Relaxed crystal structures

Sr2GdBiO6 (P21/c), relaxed in r2SCAN:
{"group": "P2_1/n", "cell": {"a": 5.917, "b": 6.054, "c": 8.44, "beta": 90.18}, "sites": [["Sr", "4e", 0.9882, 0.0452, 0.2498], ["Gd", "2c", 0, 0.5, 0], ["Bi", "2b", 0.5, 0, 0], ["O", "4e", 0.0953, 0.4651, 0.2606], ["O", "4e", 0.6929, 0.2846, 0.0526], ["O", "4e", 0.2147, 0.1968, 0.9512]]}

BaSrBi2O6 (R3), relaxed in r2SCAN:
{"group": "R3", "cell": {"a": 6.109, "c": 15.052}, "sites": [["Sr", "3a", 0, 0, 0.225], ["Ba", "3a", 0, 0, 0.7383], ["Bi", "3a", 0, 0, -0.0093], ["Bi", "3a", 0, 0, 0.495], ["O", "9b", 0.4016, 0.9789, 0.245], ["O", "9b", 0.5649, 0.0025, 0.7539]]}

Sr2LaBiO6 (P21/c), relaxed in r2SCAN:
{"group": "P2_1/n", "cell": {"a": 5.986, "b": 6.183, "c": 8.587, "beta": 90.32}, "sites": [["Sr", "4e", 0.9855, 0.0492, 0.2485], ["La", "2c", 0, 0.5, 0], ["Bi", "2b", 0.5, 0, 0], ["O", "4e", 0.1072, 0.4532, 0.2675], ["O", "4e", 0.6828, 0.2814, 0.0624], ["O", "4e", 0.2161, 0.1886, 0.9477]]}

Ba4Sr2Bi2O11 (I4/m), relaxed in r2SCAN:
{"group": "I4/m", "cell": {"a": 6.227, "c": 17.388}, "sites": [["Ba", "4c", 0, 0.5, 0], ["Ba", "4d", 0, 0.5, 0.25], ["Sr", "4e", 0, 0, 0.3696], ["Bi", "4e", 0, 0, 0.1208], ["O", "2a", 0, 0, 0], ["O", "4e", 0, 0, 0.2399], ["O", "16i", 0.2772, 0.1931, 0.117]]}

Ba4Sr2Bi2O11 (P1), relaxed in r2SCAN:
{"group": "P1", "cell": {"a": 6.229, "b": 6.262, "c": 9.701, "alpha": 69, "beta": 106.48, "gamma": 90.74}, "sites": [["Ba", "1a", 0.511, 0.024, 0], ["Ba", "1a", 0.0206, 0.5298, 0.0071], ["Ba", "1a", 0.7628, 0.8047, 0.5004], ["Ba", "1a", 0.2501, 0.3222, 0.505], ["Sr", "1a", 0.6475, 0.4127, 0.2678], ["Sr", "1a", 0.3682, 0.6731, 0.7371], ["Bi", "1a", 0.145, 0.9326, 0.2423], ["Bi", "1a", 0.8644, 0.1522, 0.7627], ["O", "1a", -0.0358, 0.0983, 0.0038], ["O", "1a", 0.3234, 0.7887, 0.4764], ["O", "1a", 0.7078, 0.2192, 0.5284], ["O", "1a", 0.3865, 0.1666, 0.1922], ["O", "1a", 0.8912, 0.7103, 0.2719], ["O", "1a", 0.9625, 0.1794, 0.2783], ["O", "1a", 0.3246, 0.6852, 0.201], ["O", "1a", 0.5935, 0.3537, 0.7581], ["O", "1a", 0.1367, 0.943, 0.7735], ["O", "1a", 0.0563, 0.436, 0.7233], ["O", "1a", 0.691, 0.8514, 0.8264]]}

KBaSrBiO5 (Cc), relaxed in r2SCAN:
{"group": "Cc", "cell": {"a": 8.936, "b": 11.382, "c": 6.228, "beta": 90.08}, "sites": [["K", "4a", 0.25, 0.3608, 0.25], ["Ba", "4a", 0.6839, 0.3578, 0.2444], ["Sr", "4a", -0.0291, 0.3933, 0.7514], ["Bi", "4a", -0.0325, 0.1284, 0.2488], ["O", "4a", -0.0212, 0.0174, 0.9705], ["O", "4a", 0.9733, 0.2455, 0.5069], ["O", "4a", 0.9702, 0.2781, 0.0501], ["O", "4a", 0.2039, 0.1053, 0.2468], ["O", "4a", 0.7363, 0.1158, 0.2466]]}

Ra4Sr2Bi2O11 (I4/mmm), relaxed in r2SCAN:
{"group": "I4/mmm", "cell": {"a": 6.304, "c": 17.485}, "sites": [["Ra", "4c", 0, 0.5, 0], ["Ra", "4d", 0, 0.5, 0.25], ["Sr", "4e", 0, 0, 0.3689], ["Bi", "4e", 0, 0, 0.1201], ["O", "2a", 0, 0, 0], ["O", "4e", 0, 0, 0.2391], ["O", "16m", 0.2361, 0.2361, 0.1161]]}

Ra4Sr2Bi2O11 (C2), relaxed in r2SCAN:
{"group": "C2", "cell": {"a": 8.895, "b": 8.939, "c": 9.724, "beta": 115.91}, "sites": [["Ra", "2a", 0, 0, 0], ["Ra", "2a", 0, 0.4995, 0], ["Ra", "4c", 0.2498, 0.4928, 0.4988], ["Sr", "4c", 0.1364, 0.2469, 0.7644], ["Bi", "4c", 0.129, 0.747, 0.7404], ["O", "2b", 0, 0.7715, 0.5], ["O", "4c", 0.0994, 0.7598, 0.2439], ["O", "4c", 0.1047, 0.5116, 0.7234], ["O", "4c", 0.1451, 0.9824, 0.7457], ["O", "4c", 0.1511, 0.2331, 0.2925], ["O", "4c", 0.2288, 0.2379, 0.0232]]}
